Relaxed structures: Fd-3m ZrMo2(111) on P42/mnm MgSb2O6(101)

4 cells of ZrMo2(111) on 2 of MgSb2O6(101), with [1-21] along [010]; the film is strained by +0.1% and −3.5% in the plane and +1.3% along its normal. The learned potential PET-MAD placed the film on the substrate, for up to three pairs of terminations. DFT then relaxed up to 6 Å on each side of the interface, with the rest of the substrate held and the rest of the film rigid, and the same atoms of each slab alone.

The strained slab of Fd-3m ZrMo2(111) alone (48 Mo and 24 Zr atoms), relaxed in r2SCAN+rVV10:
72
Lattice="9.3006 0 0 0 10.3565 0 0 0 25.6" pbc="T T F"
Mo 6.85 0.911 7.076
Mo 4.353 2.145 7.059
Mo 9.235 2.062 7.091
Mo 2.197 3.5 7.078
Mo 4.583 4.647 7.09
Mo 9.002 4.737 7.058
Mo 6.844 6.089 7.079
Mo 9.233 7.236 7.09
Mo 4.349 7.326 7.059
Mo 2.194 8.677 7.078
Mo 4.585 9.827 7.091
Mo 9 9.913 7.059
Zr 2.158 0.842 8.608
Zr 6.808 3.431 8.609
Zr 2.157 6.02 8.609
Zr 6.808 8.609 8.609
Mo 5.271 0.846 9.244
Mo 0.621 3.435 9.244
Mo 5.27 6.024 9.243
Mo 0.62 8.613 9.243
Zr 8.362 0.846 9.747
Zr 3.712 3.435 9.747
Zr 8.362 6.024 9.747
Zr 3.712 8.614 9.747
Mo 3.72 0.841 11.434
Mo 1.403 2.127 11.432
Mo 6.056 2.139 11.438
Mo 8.37 3.43 11.433
Mo 1.405 4.728 11.438
Mo 6.054 4.717 11.432
Mo 3.72 6.019 11.433
Mo 1.403 7.306 11.432
Mo 6.055 7.317 11.438
Mo 8.37 8.608 11.433
Mo 1.405 9.906 11.438
Mo 6.054 9.895 11.432
Zr 8.389 0.836 13.107
Zr 3.738 3.426 13.107
Zr 8.389 6.015 13.107
Zr 3.738 8.604 13.107
Mo 2.182 0.836 13.676
Mo 6.832 3.425 13.676
Mo 2.182 6.014 13.676
Mo 6.832 8.603 13.676
Zr 5.288 0.838 14.217
Zr 0.637 3.427 14.217
Zr 5.288 6.016 14.217
Zr 0.637 8.605 14.217
Mo 0.64 0.835 15.878
Mo 2.962 2.129 15.872
Mo 7.613 2.129 15.872
Mo 5.29 3.424 15.878
Mo 2.963 4.718 15.872
Mo 7.612 4.718 15.872
Mo 0.64 6.013 15.878
Mo 2.962 7.307 15.872
Mo 7.613 7.308 15.872
Mo 5.29 8.602 15.878
Mo 2.963 9.897 15.872
Mo 7.612 9.896 15.872
Zr 5.291 0.835 17.505
Zr 0.64 3.424 17.505
Zr 5.291 6.013 17.505
Zr 0.64 8.602 17.505
Mo 8.408 0.834 18.008
Mo 3.757 3.423 18.008
Mo 8.408 6.012 18.008
Mo 3.757 8.601 18.008
Zr 2.229 0.841 18.486
Zr 6.88 3.43 18.486
Zr 2.229 6.019 18.486
Zr 6.88 8.608 18.486
